Relaxed structures from a DFT study of a vacancy of Pb at the 180° domain wall on (100) in tetragonal PbTiO3

They can include metastable forms and reference structures, such as a clean host or a free molecule. Learned potentials proposed many of the starting structures, and made any amorphous part.

The defect with the wall at one place (O108Pb35Ti36, charge -2), relaxed in r2SCAN+rVV10:
179
Lattice="8.2658 0 0 0 7.8106 0 0.0004 0.0001 35.1343" pbc="T T T"
O 1.992 1.87 0.008
O 6.124 1.865 0.004
O 1.992 5.766 0.008
O 6.125 5.772 0.004
O 0.046 1.915 1.933
O 4.18 1.915 1.931
Ti 1.858 2.002 1.938
Ti 5.993 2.003 1.938
O 0.046 5.821 1.933
O 4.18 5.82 1.931
Ti 1.858 5.907 1.94
Ti 5.993 5.907 1.937
O 2.113 3.876 1.98
O 6.245 3.875 1.976
O 2.113 7.781 1.976
O 6.244 7.78 1.977
Pb 3.738 0.027 3.895
Pb 7.87 0.027 3.894
O 2.164 1.92 3.911
O 6.297 1.92 3.909
Pb 3.738 3.932 3.895
Pb 7.871 3.932 3.894
O 2.164 5.827 3.91
O 6.297 5.825 3.91
O 0.071 1.929 5.857
O 4.204 1.929 5.858
Ti 1.842 1.952 5.858
Ti 5.975 1.952 5.859
O 2.166 3.885 5.857
O 6.298 3.885 5.857
O 0.071 5.834 5.858
O 4.204 5.834 5.857
Ti 1.842 5.857 5.859
Ti 5.975 5.857 5.858
O 2.166 7.791 5.858
O 6.299 7.791 5.858
Pb 3.737 0.027 7.823
Pb 7.87 0.027 7.823
O 2.164 1.92 7.806
O 6.296 1.92 7.805
Pb 3.738 3.931 7.822
Pb 7.869 3.932 7.823
O 2.164 5.826 7.805
O 6.296 5.825 7.806
O 2.113 3.875 9.737
O 6.245 3.874 9.739
O 2.112 7.78 9.739
O 6.244 7.78 9.738
O 0.045 1.915 9.783
O 4.18 1.914 9.785
Ti 1.856 2.002 9.777
Ti 5.992 2.001 9.78
O 0.045 5.819 9.784
O 4.179 5.819 9.785
Ti 1.857 5.906 9.778
Ti 5.991 5.908 9.778
Pb 4.108 0.199 11.75
O 1.992 1.867 11.708
O 6.125 1.866 11.711
Pb 4.111 4.104 11.749
O 1.993 5.768 11.708
O 6.125 5.769 11.711
Pb 8.252 0.197 11.758
Pb 8.245 4.104 11.754
O 3.975 1.924 13.619
O 8.105 1.926 13.619
O 3.976 5.831 13.619
O 8.104 5.829 13.619
O 1.897 7.788 13.648
Ti 2.165 2.011 13.678
Ti 6.294 2.011 13.675
O 1.899 3.883 13.658
O 6.03 3.882 13.661
Ti 2.165 5.916 13.677
Ti 6.293 5.917 13.677
O 6.032 7.788 13.663
O 1.877 1.923 15.601
O 6.005 1.931 15.612
O 1.876 5.841 15.601
O 6.006 5.834 15.611
Pb 0.297 0.03 15.674
Pb 4.433 0.031 15.674
Pb 0.3 3.937 15.667
Pb 4.433 3.935 15.678
O 8.112 1.933 17.541
O 1.898 3.894 17.521
O 8.111 5.851 17.54
O 1.894 7.8 17.544
O 3.99 1.938 17.557
Ti 2.216 1.954 17.6
Ti 6.342 1.954 17.603
O 6.022 3.895 17.555
O 3.991 5.846 17.558
Ti 2.217 5.858 17.601
Ti 6.341 5.859 17.603
O 6.022 7.8 17.552
O 6.052 1.937 19.528
O 1.905 1.953 19.492
O 1.905 5.833 19.492
O 6.053 5.85 19.529
Pb 0.338 0 19.6
Pb 4.436 0.001 19.604
Pb 0.343 3.904 19.582
Pb 4.447 3.905 19.631
O 8.178 1.956 21.44
O 1.898 3.895 21.427
O 8.178 5.834 21.441
O 2.009 7.801 21.371
Ti 2.208 1.903 21.538
Ti 6.426 1.932 21.506
O 3.998 1.954 21.461
O 6.075 3.896 21.474
O 3.998 5.835 21.462
Ti 2.208 5.895 21.537
Ti 6.425 5.867 21.505
O 6.045 7.801 21.46
O 6.057 1.949 23.425
O 2.01 2.03 23.425
Pb 0.368 3.903 23.425
Pb 4.45 3.902 23.425
O 2.009 5.759 23.425
O 6.058 5.843 23.425
Pb 4.488 7.807 23.426
Ti 2.208 1.904 25.313
Ti 6.426 1.932 25.346
Ti 2.208 5.895 25.315
Ti 6.426 5.867 25.346
O 3.998 1.954 25.388
O 8.179 1.956 25.41
O 1.898 3.895 25.423
O 6.075 3.896 25.375
O 3.998 5.835 25.388
O 8.179 5.834 25.409
O 6.046 7.801 25.389
O 2.008 7.801 25.479
Pb 4.437 0 27.248
Pb 4.447 3.904 27.22
Pb 0.339 0 27.251
O 6.053 1.938 27.321
Pb 0.344 3.903 27.269
O 6.053 5.851 27.321
O 1.905 1.954 27.359
O 1.906 5.833 27.357
Ti 6.342 1.954 29.248
Ti 6.343 5.858 29.247
O 3.992 1.939 29.292
O 8.112 1.934 29.31
Ti 2.218 1.954 29.25
O 1.899 3.895 29.329
O 6.023 3.895 29.294
O 3.991 5.846 29.292
Ti 2.217 5.858 29.25
O 8.113 5.851 29.309
O 1.895 7.8 29.305
O 6.022 7.8 29.298
Pb 0.298 0.029 31.177
Pb 4.435 0.029 31.178
O 1.878 1.923 31.249
O 6.006 1.932 31.238
Pb 0.302 3.935 31.184
Pb 4.434 3.934 31.173
O 1.877 5.842 31.249
O 6.007 5.835 31.239
O 3.977 1.924 33.231
O 8.106 1.925 33.231
Ti 2.166 2.008 33.173
Ti 6.295 2.011 33.175
O 1.899 3.882 33.191
O 6.031 3.883 33.189
O 3.976 5.831 33.232
O 8.106 5.829 33.231
Ti 2.166 5.916 33.174
Ti 6.295 5.915 33.175
O 1.898 7.788 33.203
O 6.032 7.787 33.187
Pb 4.117 0.197 35.102
Pb 8.255 0.197 35.095
Pb 4.112 4.103 35.102
Pb 8.254 4.102 35.096

The defect with the wall at one place (O108Pb35Ti36, charge -2), relaxed in r2SCAN+rVV10:
179
Lattice="8.2658 0 0 0 7.8106 0 0.0004 0.0001 35.1343" pbc="T T T"
Pb 4.091 0.198 0.043
Pb 8.222 0.199 0.049
O 2.087 1.865 0
O 6.22 1.871 -0.002
Pb 4.096 4.105 0.042
Pb 8.22 4.103 0.047
O 2.087 5.773 0.001
O 6.22 5.767 -0.003
O 0.106 1.928 1.908
O 4.234 1.924 1.908
O 2.182 3.884 1.95
O 6.312 3.884 1.947
O 0.105 5.83 1.908
O 4.235 5.833 1.907
O 6.314 7.79 1.937
Ti 1.917 2.013 1.967
Ti 6.045 2.011 1.968
Ti 1.916 5.917 1.966
Ti 6.046 5.919 1.968
O 2.179 7.789 1.951
O 2.204 1.932 3.9
O 6.333 1.925 3.891
O 2.204 5.835 3.901
O 6.334 5.842 3.89
Pb 3.776 0.032 3.966
Pb 7.914 0.032 3.967
Pb 3.778 3.938 3.97
Pb 7.91 3.938 3.959
O 0.098 1.935 5.83
O 4.219 1.939 5.847
O 2.188 3.896 5.844
O 6.312 3.896 5.811
O 4.219 5.847 5.847
O 0.098 5.853 5.83
O 2.188 7.801 5.841
O 6.316 7.802 5.832
Ti 1.869 1.956 5.895
Ti 5.993 1.954 5.891
Ti 1.868 5.86 5.894
Ti 5.994 5.859 5.892
O 2.157 1.939 7.819
O 6.305 1.954 7.782
O 6.304 5.837 7.782
O 2.157 5.852 7.819
Pb 3.764 3.905 7.924
Pb 7.867 3.902 7.874
Pb 3.774 7.809 7.896
Pb 7.871 7.809 7.893
O 0.031 1.958 9.731
O 6.311 3.896 9.714
O 0.03 5.836 9.731
O 6.201 7.802 9.663
Ti 1.784 1.93 9.796
Ti 6.001 1.905 9.828
O 4.211 1.956 9.75
O 2.134 3.897 9.763
O 4.212 5.836 9.751
Ti 1.783 5.866 9.796
Ti 6.002 5.895 9.829
O 2.164 7.802 9.75
O 2.152 1.949 11.715
O 6.198 2.034 11.715
Pb 3.76 3.901 11.719
Pb 7.841 3.897 11.718
O 2.151 5.844 11.715
O 6.199 5.758 11.715
Pb 3.721 7.805 11.718
Ti 1.783 1.929 13.636
Ti 5.999 1.904 13.605
Ti 1.782 5.866 13.637
Ti 6 5.896 13.606
O 0.031 1.957 13.699
O 4.21 1.956 13.678
O 2.134 3.897 13.665
O 6.311 3.895 13.714
O 0.03 5.835 13.699
O 4.21 5.835 13.677
O 2.164 7.802 13.679
O 6.2 7.802 13.766
Pb 3.761 3.904 15.512
Pb 3.771 7.809 15.541
Pb 7.869 7.808 15.542
O 2.156 1.938 15.611
O 6.303 1.954 15.647
Pb 7.865 3.901 15.56
O 6.302 5.836 15.647
O 2.156 5.851 15.61
Ti 1.865 1.955 17.538
Ti 5.99 1.953 17.542
Ti 1.865 5.858 17.539
Ti 5.991 5.857 17.541
O 0.095 1.934 17.599
O 4.217 1.938 17.581
O 2.185 3.895 17.584
O 6.309 3.895 17.617
O 4.217 5.846 17.582
O 0.095 5.852 17.599
O 2.186 7.8 17.586
O 6.314 7.8 17.595
Pb 3.772 0.031 19.47
Pb 7.909 0.031 19.469
O 2.201 1.93 19.528
O 6.329 1.923 19.538
Pb 3.773 3.937 19.465
Pb 7.906 3.937 19.476
O 2.2 5.834 19.528
O 6.33 5.841 19.538
O 0.101 1.925 21.52
O 4.229 1.924 21.521
Ti 1.912 2.012 21.465
Ti 6.04 2.01 21.463
O 2.174 3.882 21.476
O 6.307 3.882 21.479
O 0.1 5.829 21.52
O 4.23 5.829 21.52
Ti 1.912 5.916 21.466
Ti 6.041 5.918 21.463
O 2.174 7.787 21.475
O 6.306 7.788 21.491
Pb 4.097 0.201 23.394
Pb 8.225 0.201 23.387
O 2.078 1.863 23.428
O 6.212 1.869 23.431
Pb 4.1 4.107 23.394
Pb 8.224 4.105 23.388
O 2.079 5.771 23.428
O 6.211 5.765 23.432
O 4.026 1.916 25.353
O 8.16 1.914 25.355
Ti 2.213 2.004 25.362
Ti 6.348 2.003 25.363
O 1.959 3.875 25.399
O 6.094 3.875 25.404
O 4.026 5.819 25.353
O 8.16 5.821 25.354
Ti 2.213 5.909 25.362
Ti 6.349 5.909 25.363
O 1.962 7.78 25.4
O 6.092 7.78 25.398
Pb 0.337 0.029 27.321
Pb 4.469 0.028 27.321
O 1.91 1.921 27.333
O 6.042 1.919 27.334
Pb 0.337 3.933 27.321
Pb 4.47 3.934 27.321
O 1.91 5.825 27.333
O 6.043 5.827 27.334
O 4.004 1.929 29.281
O 8.137 1.929 29.28
Ti 2.233 1.953 29.283
Ti 6.366 1.953 29.283
O 1.909 3.886 29.28
O 6.043 3.886 29.28
O 4.004 5.835 29.281
O 8.137 5.835 29.281
Ti 2.233 5.858 29.283
Ti 6.366 5.859 29.283
O 1.91 7.791 29.28
O 6.042 7.791 29.28
Pb 0.339 0.029 31.249
Pb 4.471 0.028 31.248
O 1.912 1.921 31.229
O 6.045 1.919 31.228
Pb 0.338 3.933 31.248
Pb 4.471 3.934 31.249
O 1.913 5.825 31.229
O 6.045 5.827 31.228
O 4.03 1.917 33.207
O 8.164 1.914 33.206
Ti 2.218 2.003 33.203
Ti 6.352 2.003 33.202
O 1.964 3.875 33.162
O 6.099 3.876 33.158
O 4.03 5.818 33.207
O 8.165 5.822 33.206
Ti 2.217 5.908 33.203
Ti 6.353 5.908 33.202
O 1.968 7.781 33.16
O 6.096 7.781 33.163

The defect with the wall at one place (O108Pb35Ti36, charge -2), relaxed in r2SCAN+rVV10:
179
Lattice="8.2658 0 0 0 7.8106 0 0.0004 0.0001 35.1343" pbc="T T T"
Pb 4.073 0.192 0.054
Pb 8.205 0.191 0.053
Pb 4.071 4.097 0.056
Pb 8.204 4.096 0.055
O 0.102 1.929 1.893
O 4.236 1.929 1.894
O 2.181 3.886 1.925
O 6.315 3.886 1.927
O 0.102 5.834 1.893
O 4.236 5.834 1.895
O 2.181 7.792 1.929
O 6.314 7.792 1.928
Ti 1.913 2.013 1.964
Ti 6.047 2.013 1.965
Ti 1.913 5.918 1.964
Ti 6.047 5.918 1.966
O 2.198 1.934 3.88
O 6.333 1.932 3.882
O 2.197 5.834 3.881
O 6.333 5.836 3.882
Pb 3.779 0.035 3.969
Pb 7.909 0.035 3.974
Pb 3.778 3.94 3.971
Pb 7.91 3.939 3.973
O 0.085 1.94 5.831
O 4.219 1.938 5.823
O 2.18 3.895 5.818
O 6.31 3.895 5.817
O 0.086 5.844 5.832
O 4.219 5.845 5.824
O 2.18 7.8 5.809
O 6.309 7.8 5.816
Ti 1.861 1.959 5.889
Ti 5.993 1.958 5.894
Ti 1.861 5.865 5.889
Ti 5.994 5.864 5.895
O 2.167 1.926 7.778
O 6.277 1.934 7.788
O 2.167 5.847 7.78
O 6.278 5.838 7.789
Pb 3.755 0.021 7.899
Pb 7.876 0.02 7.915
Pb 3.752 3.928 7.904
Pb 7.876 3.926 7.91
O 0.027 1.92 9.73
O 2.076 3.889 9.692
O 6.222 3.887 9.714
O 0.029 5.848 9.732
O 2.094 7.794 9.717
O 6.216 7.791 9.714
O 4.161 1.933 9.757
Ti 1.841 1.976 9.806
Ti 5.968 1.983 9.825
O 4.162 5.829 9.757
Ti 1.84 5.885 9.807
Ti 5.969 5.882 9.828
O 1.921 1.932 11.688
O 6.083 1.905 11.724
O 1.933 5.798 11.694
O 6.074 5.827 11.728
Pb 0.117 3.98 11.832
Pb 0.077 0.099 11.853
Pb 4.141 0.105 11.869
Pb 4.13 4.021 11.903
O 3.941 1.953 13.61
O 8.12 1.953 13.597
O 1.85 3.889 13.603
O 3.934 5.832 13.617
O 8.128 5.847 13.601
O 1.955 7.808 13.557
Ti 6.335 1.979 13.695
O 6.028 3.898 13.662
Ti 2.108 5.941 13.748
Ti 6.342 5.902 13.694
O 5.993 7.803 13.65
Ti 2.119 1.955 13.753
O 5.997 1.95 15.613
O 1.958 2.03 15.615
O 1.95 5.765 15.612
O 6.003 5.845 15.611
Pb 4.445 0.019 15.66
Pb 0.308 3.921 15.691
Pb 4.401 3.93 15.679
Ti 2.17 1.906 17.53
Ti 6.388 1.935 17.547
O 6.035 3.902 17.55
Ti 2.171 5.907 17.531
Ti 6.387 5.876 17.549
O 3.958 1.964 17.566
O 8.139 1.97 17.588
O 1.853 3.9 17.596
O 3.959 5.834 17.56
O 8.14 5.832 17.585
O 6.004 7.807 17.569
O 1.974 7.805 17.658
Pb 4.421 0 19.485
O 6.024 1.943 19.502
O 1.875 1.96 19.538
Pb 0.319 3.901 19.494
Pb 4.432 3.902 19.457
O 1.878 5.837 19.535
O 6.025 5.855 19.501
Pb 0.314 7.809 19.481
Ti 2.207 1.948 21.453
O 3.978 1.944 21.461
Ti 6.333 1.947 21.452
O 8.101 1.938 21.48
O 1.887 3.898 21.498
O 6.011 3.899 21.465
Ti 2.207 5.85 21.452
O 3.978 5.852 21.462
Ti 6.334 5.851 21.452
O 8.101 5.859 21.48
O 1.883 7.803 21.473
O 6.01 7.804 21.467
O 1.879 1.937 23.424
O 6.006 1.945 23.415
Pb 0.305 3.898 23.409
Pb 4.435 3.898 23.401
O 6.006 5.849 23.415
O 1.879 5.856 23.424
Pb 0.303 7.803 23.403
Pb 4.436 7.803 23.406
Ti 2.205 1.943 25.367
O 3.974 1.942 25.37
Ti 6.335 1.944 25.368
O 8.104 1.943 25.369
O 1.881 3.895 25.368
O 6.012 3.896 25.366
O 3.974 5.848 25.37
Ti 6.335 5.849 25.368
O 8.104 5.847 25.368
Ti 2.205 5.85 25.367
O 1.881 7.801 25.378
O 6.012 7.801 25.365
O 1.88 1.942 27.32
O 6.014 1.939 27.317
Pb 0.311 3.9 27.329
Pb 4.442 3.9 27.329
O 1.88 5.842 27.32
O 6.014 5.845 27.317
Pb 0.31 7.805 27.329
Pb 4.442 7.805 27.329
Ti 2.214 1.95 29.282
O 3.985 1.937 29.27
Ti 6.347 1.95 29.283
O 8.117 1.937 29.272
O 1.891 3.891 29.264
O 6.024 3.891 29.261
O 3.985 5.842 29.27
O 8.117 5.842 29.272
Ti 2.214 5.854 29.282
Ti 6.347 5.855 29.283
O 1.892 7.797 29.261
O 6.024 7.797 29.261
O 1.901 1.925 31.215
O 6.034 1.925 31.215
O 1.901 5.83 31.215
O 6.034 5.83 31.214
Pb 0.324 0.027 31.256
Pb 4.457 0.027 31.256
Pb 0.324 3.932 31.256
Pb 4.457 3.933 31.256
O 1.963 3.878 33.144
O 6.096 3.878 33.143
O 1.962 7.783 33.143
O 6.095 7.783 33.143
O 4.026 1.917 33.189
O 8.159 1.917 33.189
Ti 2.214 2.002 33.2
Ti 6.346 2.002 33.2
O 4.026 5.823 33.188
O 8.159 5.823 33.189
Ti 2.214 5.907 33.2
Ti 6.347 5.907 33.201
O 2.093 1.87 35.121
O 6.225 1.871 35.121
O 2.094 5.778 35.121
O 6.225 5.778 35.121

The defect with the wall at one place (O108Pb35Ti36, charge -2), relaxed in r2SCAN+rVV10:
179
Lattice="8.2658 0 0 0 7.8106 0 0.0004 0.0001 35.1343" pbc="T T T"
Pb 4.09 0.205 0.02
Pb 8.222 0.205 0.021
O 2.057 1.868 -0.001
O 6.189 1.863 -0.001
Pb 4.093 4.11 0.02
Pb 8.228 4.11 0.02
O 2.056 5.769 -0.001
O 6.189 5.774 -0.001
O 0.092 1.925 1.911
O 4.225 1.925 1.912
O 6.299 3.883 1.95
O 0.092 5.83 1.912
O 4.225 5.83 1.911
Ti 1.903 2.011 1.957
Ti 6.036 2.012 1.957
O 2.166 3.883 1.954
Ti 1.903 5.917 1.958
Ti 6.036 5.917 1.956
O 2.167 7.788 1.951
O 6.3 7.788 1.955
Pb 3.78 0.03 3.939
Pb 7.913 0.031 3.94
O 2.206 1.928 3.896
O 6.34 1.931 3.895
Pb 3.78 3.936 3.939
Pb 7.914 3.935 3.939
O 2.206 5.836 3.896
O 6.339 5.832 3.896
O 0.111 1.939 5.838
O 4.242 1.939 5.836
O 2.203 3.894 5.835
O 6.337 3.894 5.839
O 0.11 5.843 5.839
O 4.242 5.843 5.838
O 2.204 7.799 5.838
O 6.335 7.799 5.833
Ti 1.882 1.953 5.879
Ti 6.013 1.953 5.879
Ti 1.882 5.858 5.881
Ti 6.013 5.859 5.878
O 2.201 1.942 7.796
O 6.331 1.935 7.794
O 2.2 5.84 7.797
O 6.332 5.847 7.796
Pb 3.775 0 7.865
Pb 3.774 3.907 7.872
Pb 7.91 3.909 7.861
Pb 7.912 7.81 7.869
O 0.097 1.934 9.742
O 2.186 3.893 9.742
O 6.319 3.895 9.723
O 0.102 5.849 9.748
O 4.226 5.846 9.745
O 2.188 7.799 9.728
O 6.324 7.796 9.735
O 4.226 1.936 9.753
Ti 1.87 1.95 9.801
Ti 6.001 1.953 9.796
Ti 1.875 5.859 9.808
Ti 5.995 5.855 9.796
O 2.165 1.917 11.705
O 6.323 1.931 11.685
O 2.169 5.846 11.712
O 6.311 5.834 11.7
Pb 7.893 0.03 11.795
Pb 3.784 0.051 11.8
Pb 3.75 3.911 11.836
Pb 7.909 3.929 11.775
O 4.238 1.921 13.647
O 0.024 1.968 13.642
O 2.116 3.877 13.618
O 6.283 3.882 13.623
O 2.164 7.798 13.628
O 6.212 7.788 13.6
Ti 1.796 1.957 13.73
Ti 6.064 1.989 13.729
O 0.047 5.806 13.663
O 4.212 5.813 13.693
Ti 1.839 5.928 13.716
Ti 6.03 5.93 13.707
Pb 4.101 0.229 15.624
O 2.114 1.949 15.603
O 6.073 1.949 15.63
Pb 4.107 4.065 15.629
Pb 8.239 4.11 15.626
O 2.039 5.736 15.61
O 6.148 5.737 15.624
Ti 2.129 1.989 17.509
Ti 6.397 1.958 17.51
O 3.981 5.813 17.536
Ti 2.164 5.932 17.532
Ti 6.354 5.93 17.523
O 3.954 1.924 17.581
O 8.168 1.97 17.59
O 1.907 3.882 17.605
O 6.071 3.878 17.61
O 8.145 5.806 17.568
O 1.983 7.789 17.632
O 6.026 7.799 17.601
Pb 0.304 0.031 19.449
Pb 4.414 0.051 19.446
Pb 4.45 3.912 19.411
O 1.872 1.932 19.546
O 6.029 1.917 19.525
Pb 0.29 3.928 19.469
O 1.884 5.833 19.531
O 6.024 5.847 19.518
Ti 6.329 1.949 21.437
Ti 2.198 1.952 21.441
Ti 2.204 5.854 21.441
Ti 6.324 5.858 21.43
O 3.972 1.936 21.477
O 8.101 1.934 21.487
O 1.879 3.895 21.506
O 6.012 3.893 21.485
O 3.973 5.847 21.485
O 8.097 5.85 21.481
O 1.875 7.796 21.493
O 6.01 7.799 21.499
O 1.87 1.936 23.436
O 6 1.942 23.433
Pb 0.292 3.903 23.382
Pb 4.428 3.902 23.372
O 1.869 5.847 23.434
O 6.001 5.84 23.432
Pb 0.291 7.805 23.375
Pb 4.427 7.806 23.378
Ti 2.192 1.944 25.356
O 3.961 1.94 25.388
Ti 6.323 1.945 25.356
O 8.093 1.94 25.386
O 1.867 3.893 25.39
O 6.001 3.893 25.393
O 3.961 5.845 25.386
Ti 6.323 5.849 25.354
O 8.093 5.844 25.385
Ti 2.192 5.85 25.357
O 1.869 7.798 25.395
O 6.001 7.798 25.389
O 1.865 1.939 27.335
O 5.999 1.937 27.335
Pb 0.294 3.9 27.304
Pb 4.427 3.9 27.304
O 1.866 5.842 27.335
O 5.999 5.845 27.334
Pb 0.293 7.806 27.304
Pb 4.427 7.806 27.304
Ti 2.195 1.949 29.274
O 3.966 1.936 29.29
Ti 6.328 1.95 29.274
O 8.099 1.937 29.291
O 1.872 3.892 29.288
O 6.005 3.891 29.284
O 3.966 5.842 29.29
O 8.099 5.842 29.29
Ti 2.196 5.855 29.274
Ti 6.329 5.854 29.273
O 1.872 7.797 29.285
O 6.005 7.797 29.288
Pb 0.304 0.028 31.23
Pb 4.438 0.027 31.23
O 1.878 1.925 31.233
O 6.011 1.928 31.233
Pb 0.305 3.933 31.23
Pb 4.437 3.933 31.229
O 1.878 5.833 31.233
O 6.011 5.83 31.232
O 4.002 1.92 33.212
O 8.135 1.92 33.212
Ti 2.189 2.008 33.193
Ti 6.322 2.008 33.193
O 1.933 3.879 33.166
O 6.066 3.879 33.17
O 4.002 5.825 33.212
O 8.135 5.825 33.212
Ti 2.189 5.913 33.193
Ti 6.322 5.913 33.193
O 1.934 7.784 33.169
O 6.066 7.784 33.165

The defect with the wall at one place (O108Pb35Ti36, charge -2), relaxed in r2SCAN+rVV10:
179
Lattice="8.2658 0 0 0 7.8106 0 0.0004 0.0001 35.1343" pbc="T T T"
O 2.006 1.868 0.014
O 6.138 1.866 0.013
O 2.006 5.772 0.014
O 6.138 5.774 0.013
O 0.06 1.921 1.935
O 4.192 1.921 1.937
Ti 1.872 2.009 1.949
Ti 6.005 2.01 1.95
O 0.06 5.826 1.935
O 4.192 5.826 1.937
Ti 1.872 5.915 1.949
O 2.128 3.88 1.983
O 6.261 3.88 1.978
Ti 6.005 5.914 1.95
O 2.127 7.785 1.982
O 6.26 7.785 1.983
Pb 3.755 0.031 3.909
Pb 7.887 0.031 3.91
O 2.18 1.927 3.917
O 6.315 1.931 3.913
Pb 3.755 3.936 3.91
Pb 7.887 3.936 3.91
O 2.18 5.833 3.917
O 6.314 5.83 3.913
O 0.093 1.94 5.858
O 4.223 1.939 5.856
Ti 1.863 1.953 5.868
Ti 5.993 1.951 5.868
O 2.186 3.894 5.865
O 6.318 3.894 5.864
O 0.093 5.844 5.858
O 4.223 5.845 5.857
Ti 1.863 5.857 5.867
Ti 5.993 5.858 5.868
O 2.186 7.799 5.866
O 6.317 7.799 5.854
O 2.193 1.942 7.816
O 6.319 1.934 7.807
Pb 3.762 3.902 7.839
Pb 7.892 3.902 7.83
O 2.192 5.846 7.816
O 6.319 5.854 7.807
Pb 3.761 7.807 7.834
Pb 7.895 7.807 7.836
O 6.312 3.897 9.732
O 0.098 1.936 9.751
Ti 1.866 1.947 9.785
O 4.221 1.943 9.77
Ti 5.992 1.948 9.784
O 2.188 3.897 9.766
O 0.098 5.857 9.751
Ti 1.866 5.851 9.785
O 4.221 5.85 9.77
Ti 5.992 5.851 9.784
O 2.189 7.802 9.764
O 6.316 7.802 9.758
O 2.175 1.942 11.73
O 6.324 1.959 11.694
Pb 7.881 3.9 11.745
O 6.322 5.835 11.696
O 2.174 5.854 11.731
Pb 3.769 3.9 11.783
Pb 3.78 7.808 11.755
Pb 7.886 7.807 11.758
O 0.061 1.967 13.645
O 6.348 3.898 13.636
O 0.061 5.832 13.647
O 6.228 7.804 13.573
Ti 1.813 1.932 13.69
Ti 6.03 1.903 13.709
O 4.243 1.962 13.665
O 2.166 3.9 13.681
O 4.242 5.832 13.67
Ti 1.813 5.873 13.688
Ti 6.03 5.903 13.708
O 2.197 7.805 13.664
Pb 3.755 0.012 15.58
O 2.205 1.949 15.62
O 6.244 2.028 15.619
Pb 3.798 3.922 15.562
Pb 7.891 3.914 15.553
O 2.2 5.843 15.621
O 6.25 5.764 15.621
Ti 6.082 1.943 17.487
Ti 1.868 1.969 17.543
Ti 1.861 5.891 17.544
Ti 6.093 5.93 17.491
O 0.084 1.951 17.634
O 4.263 1.953 17.623
O 2.177 3.898 17.57
O 6.356 3.889 17.628
O 0.076 5.845 17.632
O 4.269 5.83 17.617
O 2.214 7.802 17.582
O 6.248 7.806 17.678
Pb 4.068 4.003 19.338
Pb 4.056 0.085 19.373
Pb 8.122 0.079 19.386
Pb 8.081 3.962 19.408
O 2.124 1.909 19.508
O 6.288 1.938 19.543
O 2.134 5.831 19.504
O 6.276 5.801 19.539
Ti 2.242 1.974 21.412
Ti 6.368 1.967 21.431
Ti 2.24 5.874 21.41
Ti 6.369 5.876 21.429
O 4.048 1.936 21.473
O 8.181 1.921 21.502
O 1.988 3.888 21.516
O 6.134 3.889 21.538
O 4.046 5.831 21.474
O 8.18 5.851 21.5
O 1.995 7.792 21.515
O 6.115 7.795 21.511
Pb 0.339 0.009 23.325
Pb 4.459 0.009 23.342
Pb 0.339 3.915 23.331
Pb 4.462 3.917 23.337
O 1.936 1.936 23.443
O 1.935 5.839 23.443
O 6.045 1.927 23.453
O 6.045 5.849 23.451
Ti 2.225 1.948 25.34
Ti 6.358 1.948 25.345
Ti 2.224 5.853 25.339
Ti 6.358 5.854 25.345
O 3.997 1.94 25.404
O 8.131 1.942 25.396
O 1.907 3.894 25.415
O 6.038 3.895 25.413
O 3.997 5.846 25.403
O 8.131 5.845 25.395
O 1.909 7.799 25.415
O 6.038 7.8 25.422
Pb 0.311 3.904 27.27
Pb 4.443 3.904 27.272
Pb 0.312 7.809 27.27
Pb 4.442 7.809 27.274
O 1.886 1.941 27.352
O 6.023 1.943 27.353
O 1.887 5.845 27.351
O 6.023 5.843 27.352
O 3.971 1.94 29.309
O 8.105 1.94 29.311
Ti 2.199 1.954 29.263
Ti 6.334 1.954 29.264
O 1.878 3.895 29.313
O 6.011 3.895 29.315
O 3.971 5.845 29.309
O 8.105 5.845 29.311
Ti 2.199 5.859 29.263
Ti 6.334 5.859 29.264
O 1.878 7.8 29.312
O 6.012 7.8 29.312
Pb 0.294 0.033 31.199
Pb 4.427 0.033 31.199
Pb 0.294 3.938 31.199
Pb 4.427 3.938 31.199
O 1.869 1.93 31.252
O 6.002 1.93 31.252
O 1.869 5.836 31.252
O 6.002 5.836 31.252
O 3.978 1.926 33.237
O 8.11 1.927 33.237
Ti 2.166 2.014 33.186
Ti 6.298 2.014 33.186
O 1.903 3.884 33.197
O 6.036 3.884 33.197
O 3.977 5.832 33.237
O 8.11 5.832 33.237
Ti 2.166 5.92 33.186
Ti 6.299 5.92 33.186
O 1.903 7.79 33.197
O 6.035 7.79 33.196
Pb 4.112 0.207 35.117
Pb 8.243 0.207 35.118
Pb 4.111 4.112 35.118
Pb 8.242 4.112 35.119
